Relaxed structures from a DFT study of the aqueous cleavage of the Ti-O bond of TiF3-OTi(OH)3 (a cluster model of TiO2) by HF; 3 further explicit waters

They can include metastable forms and fragments. Learned potentials proposed many of the starting structures.

The reactants' complex (4 F, 10 H, 7 O and 2 Ti atoms, singlet), relaxed in B3LYP-D4 in a continuum of water:
23
pbc="F F F"
O -2.007 0.069 1.057
Ti -0.455 0.796 1.694
O -0.177 2.337 0.75
O -0.538 1.099 3.454
O 0.906 -0.372 1.325
Ti 1.414 -1.924 0.634
F 0.022 -3.066 0.396
F 3.104 -1.863 -0.033
F 1.964 -2.802 2.138
F 1.945 0.868 -2.367
O -0.183 1.848 -1.937
O -1.581 -0.488 -1.59
O 0.922 -1.394 -1.348
H -2.634 -0.433 1.603
H 0.128 3.177 1.131
H -0.069 0.68 4.195
H -0.173 2.145 -0.992
H 1.013 1.338 -2.186
H -0.795 1.07 -1.937
H -2.298 -0.901 -2.095
H -1.905 -0.378 -0.664
H -0.038 -1.163 -1.49
H 1.431 -0.642 -1.735

The products' complex (4 F, 10 H, 7 O and 2 Ti atoms, singlet), relaxed in B3LYP-D4 in a continuum of water:
23
pbc="F F F"
O 0.56 1.726 -0.973
Ti 1.419 1.453 0.667
O -0.695 1.45 1.381
O 3.139 1.442 0.07
O 1.347 -0.342 1.226
Ti -1.878 -1.645 -1.087
F -1.04 -3.109 -1.784
F -2.213 0.003 -0.292
F -3.153 -2.555 -0.195
F -2.883 -1.294 -2.545
O 1.627 2.732 1.956
O -0.238 -0.606 -1.933
O -0.639 -1.927 0.632
H -0.209 2.316 -1.028
H -1.297 0.904 0.827
H 3.484 0.986 -0.714
H 0.126 -1.298 0.841
H 2.171 -0.849 1.159
H 0.89 3.097 2.47
H 0.559 -1.109 -2.164
H 0.063 0.288 -1.587
H -0.834 1.164 2.298
H -0.306 -2.826 0.777

An intermediate (4 F, 10 H, 7 O and 2 Ti atoms, singlet), relaxed in B3LYP-D4 in a continuum of water:
23
pbc="F F F"
O -1.814 0.088 0.943
Ti -0.108 0.65 1.322
O 0.219 -1.207 2.371
O 0.479 1.53 2.807
O 0.931 0.032 0.044
Ti 1.111 -1.403 -1.204
F 0.882 -0.19 -2.613
F 0.868 -2.833 -2.35
F 2.92 -1.393 -1.298
F 1.061 -2.599 0.268
O -0.448 2.466 0.362
O -1.085 -1.496 -1.162
O -0.496 2.14 -2.221
H -2.596 0.124 1.517
H 0.538 -1.882 1.722
H 1.406 1.686 3.05
H -1.399 1.994 -2.544
H -0.487 2.388 -0.649
H 0.161 3.192 0.576
H -1.541 -1.026 -0.422
H -1.466 -2.388 -1.202
H 0.884 -1.172 3.079
H -0.02 1.299 -2.398

An intermediate (4 F, 10 H, 7 O and 2 Ti atoms, singlet), relaxed in B3LYP-D4 in a continuum of water:
23
pbc="F F F"
O -1.571 -1.351 -1.3
Ti 0.288 -1.183 -1.041
O 1.956 0.031 -1.453
O 0.701 -2.167 0.401
O -0.191 0.551 -0.16
Ti -1.165 1.041 1.561
F 0.308 1.925 2.193
F -0.591 -0.616 2.189
F -1.807 2.48 0.625
F -2.252 1.325 2.988
O 0.845 -2.188 -2.439
O -2.76 -0.114 0.691
O 2.633 1.684 0.495
H -1.915 -2.135 -1.756
H 1.869 1.761 1.099
H 0.303 -1.832 1.237
H 2.262 0.652 -0.722
H -0.117 1.33 -0.737
H 1.084 -1.945 -3.348
H -2.436 -0.63 -0.11
H -3.541 0.388 0.406
H 2.736 -0.37 -1.867
H 3.361 1.362 1.049
